Relaxed crystal structures

BN (P63/mmc), relaxed in HSE06+D3:
{"group": "P6_3/mmc", "cell": {"a": 2.49, "c": 7.076}, "sites": [["B", "2c", "1/3", "2/3", 0.25], ["N", "2b", 0, 0, 0.25]]}

B17PN18 (P3m1), relaxed in HSE06+D3:
{"group": "P3m1", "cell": {"a": 7.488, "c": 7.413}, "sites": [["P", "1a", 0, 0, 0.3666], ["B", "1b", "1/3", "2/3", 0.2283], ["B", "1c", "2/3", "1/3", 0.2552], ["B", "6e", 0.3353, -0.0004, 0.2459], ["N", "3d", 0.1155, 0.8845, 0.2597], ["N", "3d", 0.4444, 0.5556, 0.2291], ["N", "3d", 0.7777, 0.2223, 0.2554], ["N", "3d", 0.1113, 0.8887, 0.7776], ["N", "3d", 0.4445, 0.5555, 0.7652], ["N", "3d", 0.7779, 0.2221, 0.7684], ["B", "3d", 0.2221, 0.7779, 0.7686], ["B", "3d", 0.5555, 0.4445, 0.7672], ["B", "3d", 0.8891, 0.1109, 0.7745]]}

B35C2N35 (Pmm2), relaxed in HSE06+D3:
{"group": "Pmm2", "cell": {"a": 7.475, "b": 6.591, "c": 12.942}, "sites": [["C", "1a", 0, 0, 0.1119], ["B", "2e", 0.1639, 0, -0.0551], ["B", "1c", 0.5, 0, 0.2788], ["B", "2e", 0.3334, 0, 0.1129], ["B", "1a", 0, 0, 0.4441], ["B", "2e", 0.168, 0, 0.2768], ["B", "1c", 0.5, 0, 0.6098], ["B", "2e", 0.3321, 0, 0.4436], ["B", "1a", 0, 0, 0.7763], ["B", "2e", 0.1672, 0, 0.6108], ["B", "1c", 0.5, 0, 0.9449], ["B", "2e", 0.3313, 0, 0.7789], ["N", "1a", 0, 0, 0.2168], ["N", "2e", 0.1579, 0, 0.0597], ["N", "1c", 0.5, 0, 0.3878], ["N", "2e", 0.3334, 0, 0.2223], ["N", "1a", 0, 0, 0.5542], ["N", "2e", 0.1651, 0, 0.3862], ["C", "1c", 0.5, 0, 0.723], ["N", "2e", 0.3315, 0, 0.5527], ["N", "1a", 0, 0, 0.8898], ["N", "2e", 0.1642, 0, 0.7222], ["N", "1c", 0.5, 0, 1.0573], ["N", "2e", 0.3302, 0, 0.8933], ["N", "1b", 0, 0.5, 0.1105], ["N", "2f", 0.3333, 0.5, 0.1105], ["N", "1d", 0.5, 0.5, 0.2771], ["N", "2f", 0.1666, 0.5, 0.2771], ["N", "1b", 0, 0.5, 0.4439], ["N", "2f", 0.3333, 0.5, 0.4438], ["N", "1d", 0.5, 0.5, 0.6105], ["N", "2f", 0.1667, 0.5, 0.6106], ["N", "1b", 0, 0.5, 0.7774], ["N", "2f", 0.3331, 0.5, 0.7774], ["N", "1d", 0.5, 0.5, 0.9439], ["N", "2f", 0.1666, 0.5, 0.944], ["B", "1b", 0, 0.5, 0.2217], ["B", "2f", 0.3335, 0.5, 0.2217], ["B", "1d", 0.5, 0.5, 0.3888], ["B", "2f", 0.1668, 0.5, 0.3889], ["B", "1b", 0, 0.5, 0.5556], ["B", "2f", 0.3337, 0.5, 0.5556], ["B", "1d", 0.5, 0.5, 0.7217], ["B", "2f", 0.1671, 0.5, 0.7218], ["B", "1b", 0, 0.5, 0.8879], ["B", "2f", 0.3335, 0.5, 0.8876], ["B", "1d", 0.5, 0.5, 0.0544], ["B", "2f", 0.1668, 0.5, 0.0545]]}

BN (P63/mmc), relaxed in HSE06+D3:
{"group": "P6_3/mmc", "cell": {"a": 2.49, "c": 6.573}, "sites": [["B", "2c", "1/3", "2/3", 0.25], ["N", "2d", "1/3", "2/3", 0.75]]}

TaB17N18 (Cm), relaxed in HSE06+D3:
{"group": "Cm", "cell": {"a": 13.021, "b": 7.52, "c": 6.848, "beta": 102.31}, "sites": [["Ta", "2a", 0, 0, 0], ["B", "2a", 0.1485, 0, 0.3044], ["B", "2a", 0.3069, 0, 0.7759], ["B", "2a", 0.4788, 0, 0.3073], ["B", "2a", 0.6382, 0, 0.7583], ["B", "2a", 0.8101, 0, 0.2937], ["B", "4b", 0.1415, 0.169, 0.7806], ["B", "4b", 0.1449, 0.3349, 0.293], ["B", "4b", 0.3061, 0.3335, 0.7822], ["B", "4b", 0.313, 0.1659, 0.3076], ["B", "4b", 0.4749, 0.1644, 0.7822], ["B", "4b", 0.4778, 0.3294, 0.3064], ["N", "2a", 0.1961, 0, 0.7778], ["N", "2a", 0.2588, 0, 0.3107], ["N", "2a", 0.5274, 0, 0.7597], ["N", "2a", 0.5887, 0, 0.2928], ["N", "2a", 0.8584, 0, 0.8164], ["N", "2a", 0.9232, 0, 0.295], ["N", "4b", 0.0375, 0.1792, 0.8127], ["N", "4b", 0.0884, 0.1654, 0.2932], ["N", "4b", 0.1936, 0.3334, 0.7562], ["N", "4b", 0.2557, 0.3333, 0.2944], ["N", "4b", 0.3628, 0.1666, 0.7804], ["N", "4b", 0.4236, 0.165, 0.3116]]}

B15PN16 (P-3m1), relaxed in HSE06+D3:
{"group": "P-3m1", "cell": {"a": 9.985, "c": 7.47}, "sites": [["P", "2d", "1/3", "2/3", 0.3681], ["B", "6i", 0.0831, 0.1662, 0.2312], ["B", "6i", 0.5836, 0.1672, 0.2281], ["B", "6i", 0.8332, 0.1668, 0.2259], ["B", "12j", 0.333, 0.4142, 0.2452], ["N", "2c", 0, 0, 0.2309], ["N", "6i", 0.2462, 0.7538, 0.2638], ["N", "6i", 0.5003, 0.4997, 0.2451], ["N", "6i", 0.7501, 0.2499, 0.2208], ["N", "12j", 0.2497, 0.0007, 0.2302]]}

B17AsN18 (P3m1), relaxed in HSE06+D3:
{"group": "P3m1", "cell": {"a": 7.5, "c": 7.607}, "sites": [["As", "1a", 0, 0, 0.3871], ["B", "1b", "1/3", "2/3", 0.2167], ["B", "1c", "2/3", "1/3", 0.2517], ["B", "6e", 0.3361, -0.0008, 0.2417], ["N", "3d", 0.1193, 0.8807, 0.2626], ["N", "3d", 0.4446, 0.5554, 0.2176], ["N", "3d", 0.7777, 0.2223, 0.2527], ["N", "3d", 0.1113, 0.8887, 0.7846], ["N", "3d", 0.4444, 0.5556, 0.7716], ["N", "3d", 0.7778, 0.2222, 0.7764], ["B", "3d", 0.2223, 0.7777, 0.7752], ["B", "3d", 0.5555, 0.4445, 0.7749], ["B", "3d", 0.889, 0.111, 0.783]]}

B17PN18 (P-6m2), relaxed in HSE06+D3:
{"group": "P-6m2", "cell": {"a": 7.489, "c": 14.897}, "sites": [["P", "2g", 0, 0, 0.2963], ["B", "2h", "1/3", "2/3", 0.2286], ["B", "2i", "2/3", "1/3", 0.2419], ["B", "12o", 0.3353, -0.0004, 0.2369], ["N", "6n", 0.1155, 0.8845, 0.243], ["N", "6n", 0.4444, 0.5556, 0.229], ["N", "6n", 0.7777, 0.2223, 0.2418], ["N", "3k", 0.1114, 0.8886, 0.5], ["N", "3k", 0.4445, 0.5555, 0.5], ["N", "3k", 0.7779, 0.2221, 0.5], ["B", "3k", 0.2221, 0.7779, 0.5], ["B", "3k", 0.5556, 0.4444, 0.5], ["B", "3k", 0.8892, 0.1108, 0.5], ["N", "3j", 0.1111, 0.8889, 0], ["N", "3j", 0.4444, 0.5556, 0], ["N", "3j", 0.7778, 0.2222, 0], ["B", "3j", 0.2222, 0.7778, 0], ["B", "3j", 0.5555, 0.4445, 0], ["B", "3j", 0.889, 0.111, 0]]}

B15PN16 (C2/m), relaxed in HSE06+D3:
{"group": "C2/m", "cell": {"a": 17.317, "b": 10.002, "c": 7.525, "beta": 111.65}, "sites": [["P", "4i", 0.3496, 0, 0.3597], ["B", "4i", 0.0781, 0, 0.2292], ["B", "8j", 0.9534, 0.1247, 0.2291], ["B", "4i", 0.5803, 0, 0.24], ["B", "8j", 0.7039, 0.1248, 0.2336], ["B", "4i", 0.8282, 0, 0.2302], ["B", "8j", 0.578, 0.2497, 0.2258], ["B", "8j", 0.9555, 0.3737, 0.2354], ["B", "8j", 0.83, 0.2474, 0.2391], ["B", "8j", 0.2036, 0.126, 0.2393], ["N", "4i", 0.9952, 0, 0.2305], ["N", "4i", 0.245, 0, 0.252], ["N", "8j", 0.8751, 0.3694, 0.2497], ["N", "4i", 0.496, 0, 0.2368], ["N", "8j", 0.7471, 0.2498, 0.2425], ["N", "4i", 0.7459, 0, 0.2354], ["N", "8j", 0.6198, 0.1255, 0.2266], ["N", "8j", 0.1192, 0.1252, 0.228], ["N", "8j", 0.87, 0.1239, 0.2289], ["N", "8j", 0.9951, 0.2492, 0.2273]]}

B15AsN16 (C2/m), relaxed in HSE06+D3:
{"group": "C2/m", "cell": {"a": 17.342, "b": 10.008, "c": 7.591, "beta": 100.6}, "sites": [["As", "4i", 0.3221, 0, 0.3809], ["B", "4i", 0.058, 0, 0.2126], ["B", "8j", 0.9333, 0.1245, 0.2099], ["B", "4i", 0.5588, 0, 0.2162], ["B", "8j", 0.6835, 0.1247, 0.2142], ["B", "4i", 0.8076, 0, 0.2051], ["B", "8j", 0.5582, 0.2498, 0.2098], ["B", "8j", 0.9365, 0.3726, 0.2325], ["B", "8j", 0.8103, 0.2465, 0.2307], ["B", "8j", 0.1831, 0.1261, 0.233], ["N", "4i", 0.9748, 0, 0.2102], ["N", "4i", 0.2218, 0, 0.2572], ["N", "8j", 0.857, 0.3647, 0.2558], ["N", "4i", 0.4772, 0, 0.2344], ["N", "8j", 0.7265, 0.2495, 0.2325], ["N", "4i", 0.7246, 0, 0.207], ["N", "8j", 0.5999, 0.1249, 0.2098], ["N", "8j", 0.0992, 0.1255, 0.2131], ["N", "8j", 0.8498, 0.1235, 0.208], ["N", "8j", 0.9757, 0.249, 0.2118]]}

B15PN16 (P63mc), relaxed in HSE06+D3:
{"group": "P6_3mc", "cell": {"a": 9.983, "c": 7.413}, "sites": [["P", "2b", "1/3", "2/3", 0.3655], ["B", "6c", 0.0832, 0.1664, 0.2264], ["B", "6c", 0.5836, 0.1672, 0.2654], ["B", "6c", 0.833, 0.167, 0.2426], ["B", "12d", 0.333, 0.4142, 0.2491], ["N", "2a", 0, 0, 0.2216], ["N", "6c", 0.2464, 0.7536, 0.26], ["N", "6c", 0.5002, 0.4998, 0.26], ["N", "6c", 0.7504, 0.2496, 0.2671], ["N", "12d", 0.2501, 0.001, 0.2317]]}

B15PN16 (R3m), relaxed in HSE06+D3:
{"group": "R3m", "cell": {"a": 9.996, "c": 10.579}, "sites": [["P", "3a", 0, 0, 0.0746], ["B", "9b", 0.7497, 0.2503, -0.006], ["B", "9b", 0.2502, 0.7498, 0.0139], ["B", "9b", 0.4998, 0.5002, 0.0025], ["B", "18c", 0.9997, 0.7472, 0], ["N", "3a", 0, 0, 0.6601], ["N", "9b", 0.9131, 0.0869, 0.0013], ["N", "9b", 0.1668, 0.8332, 0.0071], ["N", "9b", 0.417, 0.583, 0.0166], ["N", "18c", 0.9165, 0.3345, -0.0043]]}

B15PN16 (C2), relaxed in HSE06+D3:
{"group": "C2", "cell": {"a": 9.991, "b": 17.339, "c": 6.658, "beta": 90.93}, "sites": [["P", "4c", 0.1222, 0.9593, 0.1259], ["N", "2a", 0, 0.0049, 0], ["N", "2a", 0, 0.2513, 0], ["N", "2a", 0, 0.5011, 0], ["N", "2a", 0, 0.7489, 0], ["N", "4c", 0.2563, 0.0028, 0.033], ["N", "4c", 0.25, 0.2507, 0.0069], ["N", "4c", 0.1257, 0.1271, 0.0171], ["N", "4c", 0.3754, 0.126, 0.0018], ["N", "4c", 0.1249, 0.3759, -0.0087], ["N", "4c", 0.1243, 0.8721, 0.0195], ["B", "2a", 0, 0.0879, 0], ["B", "2a", 0, 0.3343, 0], ["B", "2a", 0, 0.5843, 0], ["B", "2a", 0, 0.8306, 0], ["B", "4c", 0.2516, 0.0856, 0.0163], ["B", "4c", 0.2485, 0.333, -0.0064], ["B", "4c", 0.1249, 0.21, 0.0089], ["B", "4c", 0.3746, 0.2087, 0.0017], ["B", "4c", 0.1226, 0.4592, -0.0132], ["B", "2b", 0, 0.0833, 0.5], ["B", "2b", 0, 0.3328, 0.5], ["B", "2b", 0, 0.5827, 0.5], ["B", "2b", 0, 0.8332, 0.5], ["B", "4c", 0.2492, 0.0828, 0.5033], ["B", "4c", 0.2497, 0.333, 0.5054], ["B", "4c", 0.125, 0.208, 0.5023], ["B", "4c", 0.375, 0.2079, 0.5054], ["B", "4c", 0.1253, 0.4575, 0.5025], ["B", "4c", 0.377, 0.4577, 0.5462], ["N", "2b", 0, 0.1667, 0.5], ["N", "2b", 0, 0.416, 0.5], ["N", "2b", 0, 0.6661, 0.5], ["N", "2b", 0, 0.9148, 0.5], ["N", "4c", 0.25, 0.1663, 0.5071], ["N", "4c", 0.2486, 0.4156, 0.5115], ["N", "4c", 0.1248, 0.2911, 0.4999], ["N", "4c", 0.3748, 0.2908, 0.5076], ["N", "4c", 0.125, 0.5411, 0.4993], ["N", "4c", 0.3753, 0.5422, 0.5024]]}

B15PN16 (Cmc21), relaxed in HSE06+D3:
{"group": "Cmc2_1", "cell": {"a": 9.993, "b": 17.333, "c": 6.71}, "sites": [["B", "4a", 0, 0.002, 0], ["B", "4a", 0, 0.2482, 0.5601], ["B", "4a", 0, 0.4974, 0.48], ["B", "8b", 0.1237, 0.3728, 0.4886], ["B", "8b", 0.1251, 0.1228, 0.4991], ["B", "8b", 0.1272, 0.1259, 0.9846], ["B", "8b", 0.1265, 0.3792, 0.9744], ["B", "8b", 0.246, 0.2472, 0.4827], ["B", "8b", 0.2496, 0.4975, 0.491], ["P", "4a", 0, 0.2514, 0.8628], ["N", "4a", 0, 0.0808, 0.503], ["N", "4a", 0, 0.1651, 0.967], ["N", "4a", 0, 0.3321, 0.5011], ["N", "4a", 0, 0.4193, 0.9733], ["N", "8b", 0.1259, 0.2052, 0.5076], ["N", "8b", 0.1254, 0.0435, 0.9983], ["N", "8b", 0.125, 0.4561, 0.4827], ["N", "8b", 0.1313, 0.2963, 0.9564], ["N", "8b", 0.2496, 0.0803, 0.4902], ["N", "8b", 0.2497, 0.331, 0.4841]]}
